Relaxed structures from a DFT study of a neutral Ga atom on In's site in clean InN(0001)-2×2 with In adatoms

They can include metastable forms and reference structures, such as a clean host or a free molecule. Learned potentials proposed many of the starting structures, and made any amorphous part.

A slab (B3F9GaH9In62N60, net moment 1 μB), relaxed in r2SCAN+rVV10 with the first 45 atoms held:
144
Lattice="12.2549 0 0 -6.1275 10.6131 0 0 0 30" pbc="T T F"
F 0.753 0.077 6
F 2.754 1.078 6
F 8.748 2.382 6
F 6.88 3.615 6
F 8.882 4.616 6
F 2.62 5.92 6
F 0.753 7.153 6
F 2.754 8.154 6
F -3.507 9.457 6
B 2.042 0 6.457
B 8.17 3.538 6.457
B 2.042 7.075 6.457
H 8.17 0 6.987
H -1.021 1.769 6.987
H 5.106 1.769 6.987
H 2.042 3.538 6.987
H -1.021 5.307 6.987
H 5.106 5.307 6.987
H -4.085 7.075 6.987
H -1.021 8.844 6.987
H 5.106 8.844 6.987
N 2.042 0 7.997
N 8.17 0 7.997
N -1.021 1.769 7.997
N 5.106 1.769 7.997
N 2.042 3.538 7.997
N 8.17 3.538 7.997
N -1.021 5.307 7.997
N 5.106 5.307 7.997
N -4.085 7.075 7.997
N 2.042 7.075 7.997
N -1.021 8.844 7.997
N 5.106 8.844 7.997
In 4.085 0 8.685
In 10.213 0 8.685
In 1.021 1.769 8.685
In 7.149 1.769 8.685
In -2.042 3.538 8.685
In 4.085 3.538 8.685
In 1.021 5.307 8.685
In 7.149 5.307 8.685
In -2.043 7.075 8.685
In 4.085 7.075 8.685
In -5.106 8.844 8.685
In 1.021 8.844 8.685
N 10.209 0.001 10.836
N 1.021 1.777 10.845
N 7.148 1.761 10.84
N -2.037 3.538 10.849
N 4.081 3.541 10.831
N 1.019 5.295 10.849
N 7.142 5.313 10.845
N -2.041 7.078 10.838
N 4.094 7.071 10.848
N 7.149 8.838 10.847
N 1.015 8.853 10.846
N -2.035 10.609 10.842
In 2.046 0.003 11.535
In -1.016 1.769 11.549
In 5.106 1.769 11.528
In 8.164 3.537 11.534
In 2.04 7.077 11.526
In 5.107 8.843 11.544
In 8.165 0.002 11.558
In 2.045 3.534 11.564
In -1.02 5.307 11.552
In 5.108 5.302 11.561
In 8.168 7.071 11.553
In -1.021 8.849 11.563
N 2.052 0.01 13.706
N 8.16 0.008 13.719
N -1.013 1.767 13.706
N 5.104 1.772 13.667
N 2.054 3.529 13.728
N 8.154 3.534 13.704
N -1.022 5.309 13.713
N 5.108 5.29 13.722
N 2.039 7.08 13.695
N 8.17 7.069 13.712
N 5.107 8.846 13.699
N -1.021 8.856 13.727
In 4.096 0.031 14.409
In 10.21 0 14.388
In 1.02 1.764 14.427
In 7.116 1.772 14.409
In 4.101 3.51 14.42
In 10.202 3.532 14.376
In 1.028 5.306 14.391
In 7.15 5.305 14.426
In -2.042 7.081 14.4
In 4.087 7.072 14.38
In 1.026 8.844 14.416
In -5.102 8.851 14.383
N 10.188 0 16.54
N 10.178 3.525 16.535
N 4.1 7.052 16.535
N -5.09 8.866 16.54
N 4.165 0.145 16.578
N 1.013 1.763 16.612
N 6.982 1.771 16.577
N 4.164 3.397 16.588
N 1.038 5.285 16.56
N 7.148 5.312 16.611
N -2.031 7.101 16.566
N 1.031 8.846 16.598
In 8.148 0.059 17.226
In 11.191 1.763 17.247
In 2.101 3.527 17.23
In 8.137 3.486 17.234
In -1.031 5.289 17.215
In 5.07 5.261 17.238
In -4.078 7.11 17.243
In 2.072 7.056 17.231
In 5.108 8.845 17.249
In -1.039 8.908 17.217
In -4.026 10.605 17.239
Ga 5.106 1.771 17.25
N 5.1 1.773 19.17
N 5.117 8.838 19.35
N 8.204 0.051 19.404
N 11.196 1.762 19.43
N 8.184 3.508 19.413
N 2.047 3.564 19.428
N -1.039 5.275 19.357
N 5.058 5.308 19.417
N -4.062 7.099 19.445
N 2.073 7.069 19.426
N -1.032 8.866 19.409
N -4.063 10.567 19.418
In 1.019 1.746 19.797
In 7.133 5.298 19.799
In 1.045 8.877 19.804
In 1.016 5.33 20.094
In -2.009 7.09 20.095
In 4.099 0.044 20.199
In 7.106 1.768 20.181
In 4.102 3.506 20.201
In 10.178 3.488 20.279
In 4.107 7.077 20.279
In -5.109 8.847 20.283
In 4.088 10.598 20.261
In 5.122 1.775 22.166
In -1.057 5.262 22.236
In 5.104 8.858 22.244

A slab (B3F9GaH9In62N60), relaxed in r2SCAN+rVV10 with the first 45 atoms held:
144
Lattice="12.2549 0 0 -6.1275 10.6131 0 0 0 30" pbc="T T F"
F 0.753 0.077 6
F 2.754 1.078 6
F 8.748 2.382 6
F 6.88 3.615 6
F 8.882 4.616 6
F 2.62 5.92 6
F 0.753 7.153 6
F 2.754 8.154 6
F -3.507 9.457 6
B 2.042 0 6.457
B 8.17 3.538 6.457
B 2.042 7.075 6.457
H 8.17 0 6.987
H -1.021 1.769 6.987
H 5.106 1.769 6.987
H 2.042 3.538 6.987
H -1.021 5.307 6.987
H 5.106 5.307 6.987
H -4.085 7.075 6.987
H -1.021 8.844 6.987
H 5.106 8.844 6.987
N 2.042 0 7.997
N 8.17 0 7.997
N -1.021 1.769 7.997
N 5.106 1.769 7.997
N 2.042 3.538 7.997
N 8.17 3.538 7.997
N -1.021 5.307 7.997
N 5.106 5.307 7.997
N -4.085 7.075 7.997
N 2.042 7.075 7.997
N -1.021 8.844 7.997
N 5.106 8.844 7.997
In 4.085 0 8.685
In 10.213 0 8.685
In 1.021 1.769 8.685
In 7.149 1.769 8.685
In -2.042 3.538 8.685
In 4.085 3.538 8.685
In 1.021 5.307 8.685
In 7.149 5.307 8.685
In -2.043 7.075 8.685
In 4.085 7.075 8.685
In -5.106 8.844 8.685
In 1.021 8.844 8.685
N 4.092 0 10.848
N 10.211 0.004 10.836
N 1.015 1.775 10.837
N 7.144 1.76 10.847
N -2.033 3.536 10.848
N 4.086 3.54 10.831
N 1.018 5.3 10.841
N 7.141 5.315 10.843
N -2.043 7.075 10.836
N 4.092 7.072 10.848
N 7.148 8.837 10.847
N 1.018 8.85 10.843
In 2.039 0.006 11.535
In 2.04 3.534 11.539
In 8.167 3.541 11.527
In 2.039 7.075 11.536
In 5.107 8.844 11.545
In -1.014 1.77 11.561
In 5.104 1.773 11.553
In -1.016 5.306 11.553
In 5.108 5.304 11.562
In 8.167 7.072 11.557
In -1.017 8.844 11.553
In 2.039 10.61 11.557
N 2.033 0.019 13.703
N -1.002 1.769 13.72
N 5.097 1.783 13.709
N 2.039 3.53 13.681
N 8.162 3.547 13.692
N -1.008 5.308 13.709
N 5.106 5.295 13.722
N 2.032 7.072 13.705
N 8.168 7.068 13.715
N -1.012 8.841 13.709
N 5.106 8.848 13.697
N 2.039 10.606 13.715
In 4.084 -0.001 14.379
In 10.215 0.002 14.396
In 1.036 1.79 14.449
In 7.144 1.774 14.388
In 4.057 3.538 14.418
In 10.206 3.54 14.379
In 1.036 5.286 14.409
In 7.145 5.304 14.436
In -2.038 7.072 14.397
In 4.083 7.078 14.382
In 1.024 8.838 14.436
In -5.105 8.851 14.387
N 10.225 0.02 16.549
N 7.119 1.776 16.543
N 10.201 3.543 16.529
N -2.023 7.053 16.549
N 4.088 7.084 16.532
N -5.096 8.866 16.542
N -2.035 10.607 16.528
N 1.097 1.901 16.647
N 3.925 3.54 16.58
N 1.102 5.17 16.575
N 7.122 5.305 16.621
N 1.033 8.82 16.621
In 2.068 0.011 17.234
In -1.025 1.798 17.232
In 5.061 1.788 17.24
Ga 2.056 3.564 17.207
In -0.981 5.277 17.24
In 5.029 5.291 17.244
In 2.066 7 17.246
In 8.183 0.036 17.253
In 8.18 3.509 17.256
In -4.064 7.106 17.253
In -1.052 8.841 17.254
In 5.108 8.847 17.252
N 2.071 3.591 19.189
N 5.108 1.769 19.34
N -1.023 5.308 19.341
N 8.188 0.046 19.444
N 11.209 1.785 19.414
N 8.188 3.514 19.436
N 5.066 5.32 19.422
N 2.073 7.047 19.423
N -4.057 7.116 19.444
N -1.052 8.85 19.436
N 5.11 8.852 19.354
N -4.06 10.6 19.415
In 1.045 1.811 19.716
In 7.143 5.316 19.799
In 1.031 8.845 19.799
In 10.232 0.016 20.236
In 4.043 3.541 20.154
In 1.044 5.273 20.159
In -5.103 8.87 20.241
In 4.083 0 20.272
In 7.132 1.786 20.26
In 10.212 3.536 20.272
In -2.021 7.07 20.257
In 4.087 7.081 20.286
In 5.038 1.824 22.2
In -0.944 5.277 22.2
In 5.11 8.854 22.224

A slab (B3F9GaH9In62N60, net moment 1 μB), relaxed in r2SCAN+rVV10 with the first 45 atoms held:
144
Lattice="12.2549 0 0 -6.1275 10.6131 0 0 0 30" pbc="T T F"
F 0.753 0.077 6
F 2.754 1.078 6
F 8.748 2.382 6
F 6.88 3.615 6
F 8.882 4.616 6
F 2.62 5.92 6
F 0.753 7.153 6
F 2.754 8.154 6
F -3.507 9.457 6
B 2.042 0 6.457
B 8.17 3.538 6.457
B 2.042 7.075 6.457
H 8.17 0 6.987
H -1.021 1.769 6.987
H 5.106 1.769 6.987
H 2.042 3.538 6.987
H -1.021 5.307 6.987
H 5.106 5.307 6.987
H -4.085 7.075 6.987
H -1.021 8.844 6.987
H 5.106 8.844 6.987
N 2.042 0 7.997
N 8.17 0 7.997
N -1.021 1.769 7.997
N 5.106 1.769 7.997
N 2.042 3.538 7.997
N 8.17 3.538 7.997
N -1.021 5.307 7.997
N 5.106 5.307 7.997
N -4.085 7.075 7.997
N 2.042 7.075 7.997
N -1.021 8.844 7.997
N 5.106 8.844 7.997
In 4.085 0 8.685
In 10.213 0 8.685
In 1.021 1.769 8.685
In 7.149 1.769 8.685
In -2.042 3.538 8.685
In 4.085 3.538 8.685
In 1.021 5.307 8.685
In 7.149 5.307 8.685
In -2.043 7.075 8.685
In 4.085 7.075 8.685
In -5.106 8.844 8.685
In 1.021 8.844 8.685
N 10.21 0.004 10.836
N 1.016 1.775 10.839
N 7.143 1.76 10.849
N -2.033 3.537 10.849
N 4.086 3.539 10.832
N 1.02 5.3 10.842
N 7.14 5.316 10.844
N -2.042 7.076 10.836
N 4.091 7.07 10.849
N 1.018 8.849 10.843
N 7.149 8.838 10.847
N 4.093 0.001 10.85
In 2.039 0.007 11.534
In 2.041 3.535 11.541
In 8.167 3.542 11.525
In -1.015 5.307 11.55
In 2.038 7.075 11.536
In 5.106 8.843 11.541
In -1.014 1.77 11.557
In 5.103 1.773 11.556
In 5.107 5.303 11.564
In 8.168 7.072 11.555
In -1.016 8.845 11.553
In 2.039 10.609 11.555
N 2.033 0.019 13.706
N -1.005 1.769 13.718
N 5.096 1.783 13.718
N 2.042 3.531 13.687
N 8.163 3.549 13.692
N -1.006 5.309 13.706
N 5.104 5.294 13.728
N 2.032 7.072 13.707
N 8.17 7.068 13.715
N -1.01 8.842 13.712
N 5.104 8.846 13.693
N 2.038 10.604 13.716
In 10.215 0 14.39
In 1.032 1.79 14.443
In 7.149 1.774 14.381
In 4.057 3.538 14.425
In 10.208 3.543 14.372
In 1.035 5.287 14.407
In 7.147 5.306 14.431
In -2.036 7.071 14.393
In 4.081 7.08 14.381
In -5.108 8.849 14.38
In 1.025 8.836 14.439
In -2.044 10.61 14.379
N 10.225 0.016 16.543
N 7.128 1.776 16.541
N 10.204 3.548 16.523
N -2.018 7.052 16.548
N 4.087 7.086 16.533
N -5.102 8.865 16.535
N -2.04 10.603 16.539
N 1.087 1.901 16.647
N 3.929 3.535 16.606
N 1.103 5.168 16.575
N 7.125 5.312 16.622
N 1.034 8.816 16.631
In 2.052 0.01 17.217
In 8.189 0.031 17.247
In 5.077 1.776 17.215
In 11.215 1.798 17.227
In 8.186 3.517 17.243
Ga 2.043 3.56 17.197
In -0.978 5.277 17.246
In 5.038 5.304 17.232
In -4.058 7.116 17.246
In 2.068 6.993 17.254
In -1.049 8.834 17.253
In 5.108 8.85 17.261
N 2.045 3.578 19.191
N -1.016 5.316 19.346
N 8.184 0.047 19.436
N 5.129 1.752 19.355
N 11.176 1.781 19.41
N 8.192 3.533 19.423
N 5.07 5.314 19.435
N 2.071 7.037 19.432
N -4.049 7.131 19.429
N 5.102 8.844 19.358
N -4.1 10.597 19.404
N -1.055 8.859 19.45
In 1 1.803 19.711
In 7.157 5.337 19.787
In 1.037 8.839 19.791
In 4.04 3.518 19.995
In 4.034 0.004 20.173
In 1.039 5.273 20.205
In 10.22 0.003 20.264
In 7.186 1.804 20.256
In -2.038 3.55 20.267
In -2.025 7.067 20.278
In 4.084 7.09 20.304
In 7.137 8.85 20.281
In 5.128 1.722 22.207
In -0.96 5.283 22.224
In 5.111 8.879 22.251

A slab (B3F9GaH9In62N60), relaxed in r2SCAN+rVV10 with the first 45 atoms held:
144
Lattice="12.2549 0 0 -6.1275 10.6131 0 0 0 30" pbc="T T F"
F 0.753 0.077 6
F 2.754 1.078 6
F 8.748 2.382 6
F 6.88 3.615 6
F 8.882 4.616 6
F 2.62 5.92 6
F 0.753 7.153 6
F 2.754 8.154 6
F -3.507 9.457 6
B 2.042 0 6.457
B 8.17 3.538 6.457
B 2.042 7.075 6.457
H 8.17 0 6.987
H -1.021 1.769 6.987
H 5.106 1.769 6.987
H 2.042 3.538 6.987
H -1.021 5.307 6.987
H 5.106 5.307 6.987
H -4.085 7.075 6.987
H -1.021 8.844 6.987
H 5.106 8.844 6.987
N 2.042 0 7.997
N 8.17 0 7.997
N -1.021 1.769 7.997
N 5.106 1.769 7.997
N 2.042 3.538 7.997
N 8.17 3.538 7.997
N -1.021 5.307 7.997
N 5.106 5.307 7.997
N -4.085 7.075 7.997
N 2.042 7.075 7.997
N -1.021 8.844 7.997
N 5.106 8.844 7.997
In 4.085 0 8.685
In 10.213 0 8.685
In 1.021 1.769 8.685
In 7.149 1.769 8.685
In -2.042 3.538 8.685
In 4.085 3.538 8.685
In 1.021 5.307 8.685
In 7.149 5.307 8.685
In -2.043 7.075 8.685
In 4.085 7.075 8.685
In -5.106 8.844 8.685
In 1.021 8.844 8.685
N 10.211 0.002 10.835
N 1.027 1.788 10.846
N -2.034 3.536 10.843
N 4.084 3.539 10.816
N 7.129 5.312 10.846
N -2.044 7.077 10.835
N 7.146 8.835 10.842
N 1.016 8.853 10.838
N 4.099 0.013 10.85
N 7.131 1.763 10.85
N 1.029 5.287 10.85
N 4.099 7.059 10.85
In 2.041 0.003 11.521
In 8.168 3.54 11.521
In -1.014 5.305 11.542
In 2.041 7.078 11.519
In 5.104 8.837 11.542
In 8.163 0.002 11.55
In -1.01 1.771 11.551
In 5.093 1.793 11.574
In 2.069 3.534 11.58
In 5.096 5.282 11.581
In 8.163 7.066 11.55
In -1.02 8.852 11.551
N 2.034 0.002 13.681
N 8.15 0.017 13.705
N -0.984 1.771 13.706
N 5.024 1.911 13.74
N 8.172 3.545 13.681
N -0.993 5.305 13.694
N 8.15 7.045 13.706
N 2.034 7.09 13.679
N 5.094 8.82 13.694
N -1.026 8.87 13.706
N 2.203 3.531 13.75
N 5.032 5.165 13.751
In 4.077 0.048 14.371
In 10.212 -0.001 14.378
In 1.066 1.785 14.416
In 7.111 1.8 14.372
In -2.039 3.539 14.372
Ga 4.086 3.537 14.384
In 1.065 5.292 14.369
In 7.113 5.276 14.416
In 4.076 7.03 14.368
In -2.042 7.075 14.378
In 1.02 8.848 14.419
In 7.146 8.841 14.373
N 4.087 3.535 16.353
N 4.082 0.004 16.52
N 7.146 1.773 16.521
N -2.039 3.538 16.522
N 1.025 5.308 16.517
N -2.041 7.074 16.527
N 4.081 7.072 16.516
N 7.146 8.841 16.524
N 4.085 10.611 16.527
N 1.028 1.769 16.594
N 7.149 5.302 16.594
N 1.021 8.848 16.597
In 8.183 0.035 17.236
In 5.091 1.792 17.192
In 11.206 1.769 17.23
In 8.192 3.507 17.235
In 2.09 3.568 17.188
In -1.014 5.304 17.231
In 5.06 5.281 17.183
In 2.058 7.049 17.234
In -4.069 7.101 17.234
In -1.057 8.85 17.231
In 5.102 8.836 17.23
In -4.07 10.58 17.234
N 5.098 1.781 19.299
N -1.022 5.306 19.333
N 5.106 8.845 19.333
N 8.191 0.04 19.424
N 11.203 1.775 19.414
N 8.19 3.511 19.415
N 2.08 3.583 19.376
N 5.059 5.299 19.367
N -4.067 7.111 19.424
N 2.06 7.051 19.413
N -1.06 8.849 19.415
N -4.068 10.587 19.414
In 1.032 1.788 19.77
In 7.136 5.309 19.77
In 1.021 8.851 19.796
In 4.087 0.012 20.232
In 10.226 0.001 20.232
In 7.131 1.781 20.221
In 4.092 3.543 20.234
In 1.023 5.308 20.222
In -2.034 7.072 20.236
In 4.088 7.064 20.231
In -5.111 8.855 20.238
In -2.044 3.539 20.255
In 5.09 1.765 22.197
In -1.009 5.29 22.207
In 5.088 8.813 22.205

A slab (B3F9GaH9In62N60, net moment 1 μB), relaxed in r2SCAN+rVV10 with the first 45 atoms held:
144
Lattice="12.2549 0 0 -6.1275 10.6131 0 0 0 30" pbc="T T F"
F 0.753 0.077 6
F 2.754 1.078 6
F 8.748 2.382 6
F 6.88 3.615 6
F 8.882 4.616 6
F 2.62 5.92 6
F 0.753 7.153 6
F 2.754 8.154 6
F -3.507 9.457 6
B 2.042 0 6.457
B 8.17 3.538 6.457
B 2.042 7.075 6.457
H 8.17 0 6.987
H -1.021 1.769 6.987
H 5.106 1.769 6.987
H 2.042 3.538 6.987
H -1.021 5.307 6.987
H 5.106 5.307 6.987
H -4.085 7.075 6.987
H -1.021 8.844 6.987
H 5.106 8.844 6.987
N 2.042 0 7.997
N 8.17 0 7.997
N -1.021 1.769 7.997
N 5.106 1.769 7.997
N 2.042 3.538 7.997
N 8.17 3.538 7.997
N -1.021 5.307 7.997
N 5.106 5.307 7.997
N -4.085 7.075 7.997
N 2.042 7.075 7.997
N -1.021 8.844 7.997
N 5.106 8.844 7.997
In 4.085 0 8.685
In 10.213 0 8.685
In 1.021 1.769 8.685
In 7.149 1.769 8.685
In -2.042 3.538 8.685
In 4.085 3.538 8.685
In 1.021 5.307 8.685
In 7.149 5.307 8.685
In -2.043 7.075 8.685
In 4.085 7.075 8.685
In -5.106 8.844 8.685
In 1.021 8.844 8.685
N 10.212 0.001 10.837
N 1.027 1.787 10.848
N -2.033 3.535 10.843
N 4.085 3.54 10.816
N 7.13 5.313 10.848
N -2.045 7.078 10.836
N 7.145 8.835 10.844
N 1.015 8.853 10.839
N 4.097 0.012 10.852
N 7.132 1.762 10.85
N 1.029 5.287 10.85
N 4.099 7.06 10.852
In 2.04 0.002 11.523
In -1.01 1.77 11.549
In 8.168 3.54 11.518
In -1.014 5.306 11.538
In 2.04 7.079 11.518
In 5.105 8.837 11.546
In 8.163 0.001 11.55
In 5.092 1.792 11.57
In 2.069 3.535 11.578
In 5.097 5.282 11.579
In 8.162 7.068 11.553
In -1.02 8.851 11.55
N 2.034 -0.001 13.688
N 8.149 0.016 13.708
N -0.984 1.772 13.708
N 5.025 1.91 13.737
N 2.204 3.534 13.75
N 8.172 3.544 13.68
N -0.993 5.307 13.691
N 8.148 7.047 13.714
N 2.033 7.092 13.68
N 5.094 8.82 13.703
N -1.024 8.871 13.708
N 5.033 5.164 13.752
In 4.08 0.049 14.368
In 10.21 0.002 14.374
In 1.068 1.788 14.408
In 7.11 1.799 14.368
In -2.039 3.542 14.366
Ga 4.087 3.534 14.379
In 1.063 5.293 14.364
In 7.114 5.273 14.412
In 4.074 7.027 14.363
In -2.04 7.075 14.375
In 1.019 8.847 14.421
In 7.146 8.841 14.382
N 4.09 3.529 16.348
N 4.085 0.005 16.519
N 10.21 0.003 16.532
N 7.144 1.77 16.519
N -2.037 3.543 16.516
N 1.022 5.31 16.514
N -2.04 7.074 16.527
N 4.077 7.064 16.517
N 1.032 1.775 16.593
N 7.151 5.293 16.597
N 1.017 8.845 16.608
N 7.141 8.84 16.55
In 8.176 0.035 17.231
In 5.094 1.792 17.199
In 11.211 1.78 17.214
In 8.198 3.497 17.232
In 2.094 3.576 17.177
In -1.013 5.306 17.237
In 5.061 5.272 17.172
In 2.052 7.045 17.235
In -4.064 7.085 17.218
In -1.063 8.85 17.237
In 5.083 8.833 17.206
In -4.063 10.594 17.218
N 5.101 1.77 19.305
N -1.026 5.317 19.339
N 5.067 8.838 19.348
N 8.196 0.032 19.426
N 11.217 1.795 19.402
N 8.2 3.49 19.414
N 2.088 3.597 19.362
N 5.067 5.275 19.358
N 2.063 7.047 19.421
N -4.076 7.094 19.425
N -1.069 8.846 19.421
N -4.071 10.599 19.42
In 1.042 1.813 19.763
In 7.141 5.276 19.761
In 1.011 8.844 19.786
In 7.119 8.851 20.053
In 10.232 0.045 20.183
In 7.131 1.768 20.244
In 4.087 3.524 20.25
In 1.018 5.301 20.239
In 4.09 7.009 20.209
In 4.097 0.013 20.257
In -2.04 3.555 20.264
In -2.037 7.072 20.274
In 5.11 1.786 22.219
In -0.994 5.304 22.23
In 4.949 8.825 22.213

A slab (B3F9GaH9In62N60), relaxed in r2SCAN+rVV10 with the first 45 atoms held:
144
Lattice="12.2549 0 0 -6.1275 10.6131 0 0 0 30" pbc="T T F"
F 0.753 0.077 6
F 2.754 1.078 6
F 8.748 2.382 6
F 6.88 3.615 6
F 8.882 4.616 6
F 2.62 5.92 6
F 0.753 7.153 6
F 2.754 8.154 6
F -3.507 9.457 6
B 2.042 0 6.457
B 8.17 3.538 6.457
B 2.042 7.075 6.457
H 8.17 0 6.987
H -1.021 1.769 6.987
H 5.106 1.769 6.987
H 2.042 3.538 6.987
H -1.021 5.307 6.987
H 5.106 5.307 6.987
H -4.085 7.075 6.987
H -1.021 8.844 6.987
H 5.106 8.844 6.987
N 2.042 0 7.997
N 8.17 0 7.997
N -1.021 1.769 7.997
N 5.106 1.769 7.997
N 2.042 3.538 7.997
N 8.17 3.538 7.997
N -1.021 5.307 7.997
N 5.106 5.307 7.997
N -4.085 7.075 7.997
N 2.042 7.075 7.997
N -1.021 8.844 7.997
N 5.106 8.844 7.997
In 4.085 0 8.685
In 10.213 0 8.685
In 1.021 1.769 8.685
In 7.149 1.769 8.685
In -2.042 3.538 8.685
In 4.085 3.538 8.685
In 1.021 5.307 8.685
In 7.149 5.307 8.685
In -2.043 7.075 8.685
In 4.085 7.075 8.685
In -5.106 8.844 8.685
In 1.021 8.844 8.685
N 10.22 0.012 10.839
N 1.016 1.777 10.823
N 7.148 1.761 10.843
N -2.026 3.525 10.85
N 4.071 3.537 10.839
N 1.024 5.286 10.85
N 7.144 5.314 10.842
N -2.044 7.078 10.832
N 4.093 7.073 10.843
N 1.016 8.852 10.842
N 4.079 0 10.85
N -5.103 8.849 10.85
In 5.107 1.768 11.539
In 8.174 3.54 11.526
In -1.021 5.306 11.539
In 2.038 7.072 11.526
In 5.107 8.844 11.54
In 2.028 0.026 11.553
In -0.992 1.769 11.578
In 2.027 3.512 11.578
In 5.106 5.302 11.552
In 8.165 7.078 11.552
In -1.021 8.85 11.552
In 2.046 10.611 11.551
N 1.959 0.144 13.733
N -0.858 1.768 13.748
N 5.112 1.771 13.688
N 1.961 3.396 13.748
N 8.194 3.543 13.69
N -1.026 5.315 13.687
N 5.096 5.282 13.707
N 2.026 7.057 13.69
N 8.156 7.095 13.707
N 5.102 8.841 13.688
N -1.031 8.866 13.707
N 2.069 10.61 13.707
In 4.045 0.029 14.372
In 10.255 0.018 14.382
Ga 1.022 1.768 14.396
In 7.156 1.772 14.375
In -2.003 3.521 14.372
In 4.047 3.51 14.381
In 1.016 5.264 14.373
In 7.15 5.305 14.418
In -2.046 7.081 14.384
In 4.079 7.071 14.374
In 1.023 8.842 14.418
In -5.111 8.894 14.373
N 1.022 1.77 16.387
N 4.081 0.005 16.521
N 10.218 0.001 16.529
N 7.151 1.77 16.526
N -2.038 3.538 16.521
N 4.081 3.533 16.529
N 1.018 5.302 16.522
N -2.044 7.078 16.532
N 4.082 7.073 16.524
N -5.109 8.85 16.523
N 7.15 5.308 16.599
N 1.022 8.845 16.599
In 2.038 0.008 17.185
In 8.192 0.032 17.237
In -1.012 1.771 17.184
In 5.109 1.767 17.233
In 2.038 3.532 17.188
In 8.193 3.508 17.235
In -1.023 5.308 17.234
In 5.069 5.303 17.233
In 2.056 7.041 17.235
In -4.071 7.113 17.237
In 5.104 8.84 17.232
In -1.058 8.851 17.234
N 5.111 1.769 19.334
N -1.023 5.31 19.335
N 5.104 8.84 19.334
N 8.191 0.039 19.426
N 11.216 1.773 19.371
N 8.19 3.508 19.419
N 2.055 3.561 19.38
N 5.07 5.311 19.418
N 2.063 7.046 19.419
N -4.063 7.115 19.426
N -1.058 8.848 19.418
N -4.074 10.6 19.372
In 1.024 1.774 19.834
In 7.151 5.311 19.794
In 1.023 8.848 19.794
In 4.072 0.003 20.233
In 10.231 0.011 20.214
In 7.141 1.778 20.246
In -2.034 3.528 20.234
In 4.082 3.536 20.218
In 1.021 5.303 20.223
In -2.032 7.074 20.243
In -5.107 8.866 20.218
In 4.086 7.077 20.256
In 5.074 1.757 22.204
In -1.018 5.275 22.204
In 5.108 8.852 22.203

A slab (B3F9GaH9In62N60, net moment 1 μB), relaxed in r2SCAN+rVV10 with the first 45 atoms held:
144
Lattice="12.2549 0 0 -6.1275 10.6131 0 0 0 30" pbc="T T F"
F 0.753 0.077 6
F 2.754 1.078 6
F 8.748 2.382 6
F 6.88 3.615 6
F 8.882 4.616 6
F 2.62 5.92 6
F 0.753 7.153 6
F 2.754 8.154 6
F -3.507 9.457 6
B 2.042 0 6.457
B 8.17 3.538 6.457
B 2.042 7.075 6.457
H 8.17 0 6.987
H -1.021 1.769 6.987
H 5.106 1.769 6.987
H 2.042 3.538 6.987
H -1.021 5.307 6.987
H 5.106 5.307 6.987
H -4.085 7.075 6.987
H -1.021 8.844 6.987
H 5.106 8.844 6.987
N 2.042 0 7.997
N 8.17 0 7.997
N -1.021 1.769 7.997
N 5.106 1.769 7.997
N 2.042 3.538 7.997
N 8.17 3.538 7.997
N -1.021 5.307 7.997
N 5.106 5.307 7.997
N -4.085 7.075 7.997
N 2.042 7.075 7.997
N -1.021 8.844 7.997
N 5.106 8.844 7.997
In 4.085 0 8.685
In 10.213 0 8.685
In 1.021 1.769 8.685
In 7.149 1.769 8.685
In -2.042 3.538 8.685
In 4.085 3.538 8.685
In 1.021 5.307 8.685
In 7.149 5.307 8.685
In -2.043 7.075 8.685
In 4.085 7.075 8.685
In -5.106 8.844 8.685
In 1.021 8.844 8.685
N 10.22 0.011 10.841
N 1.016 1.776 10.825
N 7.149 1.76 10.844
N 4.071 3.538 10.839
N 1.024 5.286 10.85
N 7.145 5.315 10.843
N -2.046 7.079 10.833
N 4.093 7.074 10.845
N 1.016 8.853 10.843
N 4.078 0 10.851
N -2.026 3.524 10.851
N -5.104 8.849 10.852
In 5.108 1.768 11.536
In 8.174 3.54 11.524
In -1.021 5.307 11.535
In 5.107 5.302 11.549
In 2.038 7.073 11.523
In 5.107 8.844 11.543
In 2.027 0.025 11.553
In -0.992 1.769 11.579
In 2.027 3.513 11.574
In 8.164 7.078 11.554
In -1.021 8.85 11.551
In 2.047 10.61 11.554
N 1.96 0.143 13.738
N 5.113 1.771 13.685
N 1.962 3.397 13.745
N 8.193 3.543 13.691
N -1.027 5.316 13.684
N 5.098 5.281 13.707
N 2.024 7.058 13.69
N 8.154 7.096 13.714
N 5.102 8.842 13.697
N -1.031 8.866 13.708
N 2.07 10.609 13.714
N -0.859 1.768 13.753
In 4.048 0.03 14.367
In 10.254 0.02 14.386
Ga 1.024 1.771 14.388
In 7.155 1.773 14.372
In -2.004 3.525 14.367
In 4.048 3.508 14.375
In 1.014 5.264 14.367
In 7.15 5.302 14.418
In -2.045 7.08 14.381
In 4.076 7.067 14.366
In 1.021 8.841 14.418
In -5.109 8.893 14.377
N 1.027 1.778 16.382
N 4.084 0.008 16.518
N 10.219 0.001 16.548
N 7.15 1.769 16.526
N -2.038 3.542 16.518
N 4.085 3.53 16.523
N 1.014 5.304 16.517
N -2.044 7.076 16.532
N 4.077 7.065 16.52
N -5.109 8.851 16.542
N 7.15 5.301 16.606
N 1.016 8.842 16.606
In 2.045 0.023 17.167
In 8.18 0.03 17.226
In -1.002 1.785 17.165
In 5.11 1.77 17.24
In 2.044 3.543 17.178
In 8.198 3.501 17.239
In -1.022 5.31 17.24
In 5.067 5.296 17.232
In 2.052 7.036 17.233
In -4.067 7.1 17.227
In 5.096 8.825 17.208
In -1.067 8.852 17.238
N 5.12 1.764 19.341
N -1.031 5.316 19.341
N 2.062 0.015 19.367
N 8.192 0.027 19.431
N -1.019 1.795 19.366
N 8.194 3.494 19.424
N 2.066 3.58 19.365
N 5.069 5.304 19.416
N 2.057 7.042 19.417
N -4.075 7.109 19.431
N -1.073 8.844 19.423
N 5.089 8.815 19.35
In 1.042 1.806 19.836
In 7.148 5.29 19.786
In 1.006 8.836 19.785
In 10.249 0.023 20.069
In -5.105 8.888 20.075
In 4.08 3.527 20.236
In 1.013 5.297 20.238
In 4.088 0.01 20.252
In 7.141 1.769 20.278
In -2.036 3.545 20.253
In 4.058 7.029 20.28
In -2.04 7.069 20.276
In 5.078 1.786 22.229
In -0.994 5.293 22.229
In 5.092 8.827 22.214
